Relaxed structures: Pnma Co2Si(100) on Ccce AuSn4(001)

3 cells of Co2Si(100) on 2 of AuSn4(001), with [001] along [1-10]; the film is strained by +4.6% and −3.8% in the plane and +0.0% along its normal. The learned potential PET-MAD placed the film on the substrate, for up to three pairs of terminations. DFT then relaxed up to 6 Å on each side of the interface, with the rest of the substrate held and the rest of the film rigid, and the same atoms of each slab alone.

The interface (8 Au, 60 Co, 30 Si and 32 Sn atoms), relaxed in r2SCAN+rVV10:
130
Lattice="-3.2663 5.9015 0 -9.7989 -5.9015 0 0 0 38.4" pbc="T T F"
Sn -7.781 1.385 7.146
Sn -1.249 1.385 7.146
Sn -11.8 -1.388 7.155
Sn -5.267 -1.388 7.155
Au -9.794 0.008 8.368
Au -3.262 0.008 8.368
Sn -8.776 -4.345 9.063
Sn -7.549 -1.548 9.061
Sn -5.51 1.556 9.063
Sn -4.283 4.354 9.061
Sn -10.972 -1.573 10.322
Sn -4.44 -1.573 10.322
Sn -8.623 1.577 10.33
Sn -2.091 1.577 10.33
Au -6.533 0.001 11.346
Au 0 0.001 11.346
Sn -7.601 -4.356 12.414
Sn -8.73 -1.545 12.414
Sn -4.335 1.545 12.414
Sn -5.464 4.356 12.414
Sn -11.997 -1.545 13.51
Sn -5.464 -1.545 13.51
Sn -7.601 1.545 13.51
Sn -1.068 1.545 13.51
Au -9.802 -0.029 14.431
Au -3.277 -0.041 14.512
Sn -5.468 1.229 15.615
Sn -4.565 4.222 15.663
Sn -8.366 -4.367 15.757
Sn -7.751 -1.289 15.751
Sn -1.899 1.598 16.391
Au -3.176 5.655 17.63
Au -7.003 0.589 17.82
Sn -9.501 1.727 17.842
Sn -6.782 3.417 17.766
Sn -10.406 -1.245 18.494
Sn -3.842 2.691 18.561
Sn -9.094 -3.767 18.976
Sn -2.381 0.078 19.038
Sn -5.957 -1.401 19.142
Co -8.942 0.298 19.878
Co -5.923 2.133 19.869
Co -2.615 4.322 19.953
Co -6.988 -3.46 20.398
Co -3.72 -1.513 20.491
Co -0.461 0.539 20.605
Si -8.091 -1.541 20.842
Si -4.769 0.469 20.832
Si -1.561 2.5 20.782
Si -8.035 2.352 20.929
Si -11.293 0.488 21.054
Si -4.807 4.412 21.16
Co -10.277 -1.444 21.372
Co -6.97 0.43 21.446
Co -3.763 2.471 21.36
Co -9.121 -3.492 21.905
Co -5.867 -1.636 21.885
Co -2.641 0.413 21.919
Co -9.317 0.819 22.234
Co -6.096 2.747 22.242
Co -2.793 4.753 22.287
Si -7.118 -3.235 23.03
Si -3.862 -1.272 23.015
Co -8.195 -1.247 23.034
Co -4.911 0.733 23.034
Si -0.595 0.724 23.033
Co -1.659 2.707 22.999
Si -10.388 -1.241 23.607
Co -11.467 0.723 23.648
Si -7.117 0.724 23.62
Si -3.855 2.697 23.594
Co -8.202 2.678 23.664
Co -4.943 4.656 23.653
Co -9.324 -3.13 24.345
Co -6.043 -1.162 24.339
Co -2.773 0.823 24.346
Co -9.152 0.441 24.673
Co -5.883 2.407 24.677
Co -2.619 4.372 24.685
Co -7.011 -3.414 25.328
Co -3.742 -1.445 25.321
Co -0.474 0.52 25.33
Si -8.081 -1.439 25.475
Si -4.814 0.528 25.475
Si -1.548 2.495 25.475
Si -11.348 0.528 25.947
Si -8.082 2.495 25.947
Si -4.815 4.462 25.947
Co -10.271 -1.439 26.074
Co -7.005 0.528 26.074
Co -3.739 2.495 26.074
Co -9.155 -3.502 26.729
Co -5.888 -1.535 26.729
Co -2.622 0.432 26.729
Co -9.322 0.802 27.064
Co -6.056 2.769 27.064
Co -2.79 4.736 27.064
Si -7.127 -3.218 27.78
Co -8.205 -1.25 27.764
Si -3.861 -1.251 27.78
Co -4.939 0.717 27.764
Si -0.595 0.717 27.78
Co -1.673 2.684 27.764
Si -10.407 -1.233 28.317
Si -7.14 0.734 28.317
Si -3.874 2.701 28.317
Co -11.479 0.744 28.41
Co -8.213 2.711 28.41
Co -4.947 4.678 28.41
Co -9.345 -3.111 29.098
Co -6.079 -1.144 29.098
Co -2.812 0.823 29.098
Co -9.174 0.472 29.516
Co -5.908 2.439 29.516
Co -2.642 4.406 29.516
Co -7.007 -3.383 30.008
Co -3.741 -1.416 30.008
Co -0.474 0.551 30.008
Si -8.077 -1.455 30.501
Si -4.811 0.512 30.501
Si -1.545 2.479 30.501
Co -10.3 -1.409 30.63
Co -7.034 0.558 30.63
Co -3.768 2.526 30.63
Si -11.344 0.565 30.686
Si -8.078 2.533 30.686
Si -4.811 4.5 30.686
Co -9.152 -3.437 31.301
Co -5.886 -1.47 31.301
Co -2.619 0.497 31.301

The strained slab of Pnma Co2Si(100) alone (60 Co and 30 Si atoms), relaxed in r2SCAN+rVV10:
90
Lattice="-3.2663 5.9015 0 -9.7989 -5.9015 0 0 0 25.6" pbc="T T F"
Co -9.173 0.535 7.194
Co -5.906 2.5 7.195
Co -2.636 4.459 7.197
Si -8.087 -1.369 7.753
Si -4.819 0.595 7.755
Si -1.551 2.553 7.76
Co -7.034 -3.351 7.881
Co -3.765 -1.386 7.879
Co -0.494 0.572 7.871
Si -11.351 0.55 8.094
Si -8.087 2.518 8.092
Si -4.821 4.484 8.095
Co -10.28 -1.396 8.46
Co -7.013 0.574 8.461
Co -3.747 2.54 8.461
Co -9.187 -3.42 8.976
Co -5.918 -1.451 8.975
Co -2.651 0.518 8.976
Co -9.335 0.829 9.419
Co -6.069 2.797 9.419
Co -2.801 4.764 9.419
Co -8.208 -1.216 10.06
Co -4.942 0.752 10.061
Co -1.677 2.72 10.065
Si -7.136 -3.182 10.181
Si -3.869 -1.214 10.18
Si -0.603 0.753 10.176
Si -10.395 -1.227 10.684
Co -11.471 0.739 10.742
Si -7.129 0.739 10.685
Co -8.204 2.706 10.741
Si -3.864 2.706 10.686
Co -4.938 4.674 10.741
Co -9.328 -3.111 11.413
Co -6.061 -1.144 11.412
Co -2.796 0.823 11.413
Co -9.147 0.431 11.785
Co -5.881 2.398 11.785
Co -2.614 4.366 11.786
Co -7.011 -3.41 12.438
Co -3.744 -1.442 12.437
Co -0.478 0.525 12.436
Si -8.082 -1.437 12.568
Si -4.816 0.53 12.568
Si -1.549 2.497 12.568
Si -11.349 0.53 13.041
Si -8.083 2.497 13.041
Si -4.817 4.464 13.041
Co -10.273 -1.437 13.168
Co -7.006 0.53 13.168
Co -3.74 2.497 13.168
Co -9.156 -3.5 13.822
Co -5.89 -1.533 13.822
Co -2.623 0.434 13.822
Co -9.324 0.804 14.157
Co -6.057 2.771 14.157
Co -2.791 4.738 14.157
Si -7.129 -3.216 14.874
Co -8.207 -1.249 14.857
Si -3.862 -1.249 14.874
Co -4.94 0.718 14.857
Si -0.596 0.718 14.874
Co -1.674 2.686 14.857
Si -10.408 -1.232 15.41
Si -7.142 0.736 15.41
Si -3.875 2.703 15.41
Co -11.481 0.745 15.503
Co -8.214 2.712 15.503
Co -4.948 4.68 15.503
Co -9.346 -3.109 16.192
Co -6.08 -1.142 16.192
Co -2.814 0.825 16.192
Co -9.175 0.474 16.61
Co -5.909 2.441 16.61
Co -2.643 4.408 16.61
Co -7.008 -3.382 17.102
Co -3.742 -1.414 17.102
Co -0.476 0.553 17.102
Si -8.079 -1.453 17.595
Si -4.812 0.514 17.595
Si -1.546 2.481 17.595
Co -10.302 -1.407 17.724
Co -7.035 0.56 17.724
Co -3.769 2.527 17.724
Si -11.345 0.567 17.78
Si -8.079 2.534 17.78
Si -4.813 4.501 17.78
Co -9.153 -3.436 18.394
Co -5.887 -1.468 18.394
Co -2.621 0.499 18.394

The strained slab of Pnma Co2Si(100) alone (60 Co and 30 Si atoms), relaxed in r2SCAN+rVV10:
90
Lattice="-3.2663 5.9015 0 -9.7989 -5.9015 0 0 0 24" pbc="T T F"
Co -8.804 -3.211 6.512
Co -5.537 -1.245 6.513
Co -2.271 0.723 6.512
Co -12.055 -1.271 6.682
Co -8.79 0.697 6.682
Co -5.524 2.663 6.682
Si -10.994 -3.196 7.18
Si -7.728 -1.228 7.179
Si -4.461 0.738 7.18
Si -10.954 0.663 7.396
Si -7.688 2.63 7.396
Si -4.421 4.597 7.394
Co -9.918 -5.164 7.599
Co -6.652 -3.196 7.6
Co -3.385 -1.23 7.599
Co -9.869 -1.323 7.957
Co -6.603 0.643 7.957
Co -3.336 2.611 7.956
Co -8.734 -3.428 8.759
Co -5.467 -1.46 8.76
Co -2.201 0.506 8.759
Co -12.204 -1.076 8.968
Co -8.937 0.892 8.968
Co -5.671 2.859 8.968
Co -11.053 -3.157 9.575
Co -7.786 -1.19 9.574
Co -4.52 0.777 9.575
Si -9.977 -5.126 9.873
Si -6.711 -3.158 9.873
Si -3.444 -1.191 9.873
Si -9.977 -1.194 10.201
Si -6.711 0.773 10.201
Si -3.445 2.74 10.2
Co -11.047 0.766 10.408
Co -7.78 2.734 10.408
Co -4.514 4.701 10.409
Co -8.927 -3.045 11.082
Co -5.661 -1.078 11.082
Co -2.395 0.89 11.082
Co -11.973 -1.53 11.363
Co -8.707 0.437 11.362
Co -5.44 2.405 11.363
Co -9.855 -5.339 12.085
Co -6.589 -3.372 12.085
Co -3.323 -1.405 12.085
Si -10.931 -3.372 12.213
Si -7.664 -1.405 12.213
Si -4.398 0.562 12.213
Si -10.929 0.568 12.663
Si -7.663 2.536 12.663
Si -4.397 4.503 12.663
Co -9.85 -1.41 12.827
Co -6.583 0.557 12.827
Co -3.317 2.524 12.827
Co -8.747 -3.46 13.489
Co -5.48 -1.493 13.489
Co -2.214 0.474 13.489
Co -12.159 -1.152 13.766
Co -8.893 0.815 13.766
Co -5.627 2.782 13.766
Si -9.968 -5.176 14.457
Co -11.055 -3.196 14.526
Si -6.702 -3.208 14.457
Co -7.789 -1.228 14.526
Si -3.436 -1.241 14.457
Co -4.522 0.739 14.526
Si -9.959 -1.268 15.13
Co -11.051 0.74 15.064
Si -6.692 0.699 15.13
Co -7.785 2.708 15.064
Si -3.426 2.666 15.13
Co -4.518 4.675 15.064
Co -8.9 -3.153 15.975
Co -5.634 -1.186 15.975
Co -2.368 0.781 15.975
Co -12.051 -1.424 16.191
Co -8.784 0.543 16.191
Co -5.518 2.51 16.191
Co -9.868 -5.311 16.65
Co -6.602 -3.343 16.65
Co -3.336 -1.376 16.65
Si -10.979 -3.323 16.946
Si -7.713 -1.356 16.946
Si -4.446 0.611 16.946
Si -10.962 0.64 17.296
Si -7.696 2.607 17.296
Si -4.43 4.574 17.296
Co -9.917 -1.33 17.439
Co -6.651 0.637 17.439
Co -3.384 2.604 17.439
